Relaxed surfaces of TaMoO4 (P-421m)

Miller indices refer to the conventional cell with roughly a = 4.8 Å, c = 6.2 Å. A slab's termination, or an adsorbate's site, needn't be the most stable one. Unless it was free, the lattice is the bulk crystal's, which may come from another functional.

A (110) slab with H added as an adsorbate (1 H, 6 Mo, 24 O and 6 Ta atoms, net moment 2.7 μB), relaxed in RPBE with the first 24 atoms held:
37
Lattice="6.248 0 0 0 6.8618 0 0 0 24.5206" pbc="T T F"
O 2.306 1.715 6.284
O 5.497 1.715 6.322
Ta 0.799 1.715 7.409
O 0.683 3.835 7.4
O 4.039 3.846 7.395
O 4.039 6.447 7.395
O 0.683 6.457 7.4
Mo 3.905 1.715 7.51
Mo 2.377 5.146 7.525
Ta 5.461 5.146 7.823
O 2.252 1.715 8.895
O 5.527 1.715 8.973
O 2.302 5.146 9.485
O 5.481 5.146 9.681
O 0.692 0.286 11.01
O 3.973 0.357 11.01
Mo 2.321 1.715 11.01
Ta 5.41 1.715 11.01
O 0.692 3.145 11.01
O 3.973 3.074 11.01
Ta 1.014 5.146 11.01
Mo 3.69 5.146 11.01
O 5.481 5.146 12.339
O 2.302 5.146 12.535
O 2.289 1.708 13.129
O 5.501 1.709 13.06
Ta 5.467 5.137 14.208
Ta 0.83 1.705 14.552
Mo 3.942 1.704 14.6
O 0.669 3.795 14.604
O 4.051 3.822 14.635
O 4.051 6.447 14.635
O 0.67 6.474 14.603
Mo 2.377 5.133 14.725
O 2.347 1.703 15.693
O 5.491 1.702 15.675
H 2.318 5.135 16.453

A (110) slab (6 Mo, 24 O and 6 Ta atoms, net moment 2 μB), relaxed in RPBE with the first 24 atoms held:
36
Lattice="6.248 0 0 0 6.8618 0 0 0 24.5206" pbc="T T F"
O 2.306 1.715 6.284
O 5.497 1.715 6.322
Ta 0.799 1.715 7.409
O 0.683 3.835 7.4
O 4.039 3.846 7.395
O 4.039 6.447 7.395
O 0.683 6.457 7.4
Mo 3.905 1.715 7.51
Mo 2.377 5.146 7.525
Ta 5.461 5.146 7.823
O 2.252 1.715 8.895
O 5.527 1.715 8.973
O 2.302 5.146 9.485
O 5.481 5.146 9.681
O 0.692 0.286 11.01
O 3.973 0.357 11.01
Mo 2.321 1.715 11.01
Ta 5.41 1.715 11.01
O 0.692 3.145 11.01
O 3.973 3.074 11.01
Ta 1.014 5.146 11.01
Mo 3.69 5.146 11.01
O 5.481 5.146 12.339
O 2.302 5.146 12.535
O 5.525 1.717 13.049
O 2.25 1.717 13.126
Ta 5.459 5.148 14.198
Mo 3.901 1.717 14.506
Mo 2.375 5.147 14.496
Ta 0.796 1.717 14.615
O 0.681 3.837 14.623
O 4.036 3.848 14.626
O 4.036 6.449 14.625
O 0.681 6.459 14.622
O 2.303 1.718 15.738
O 5.493 1.718 15.698
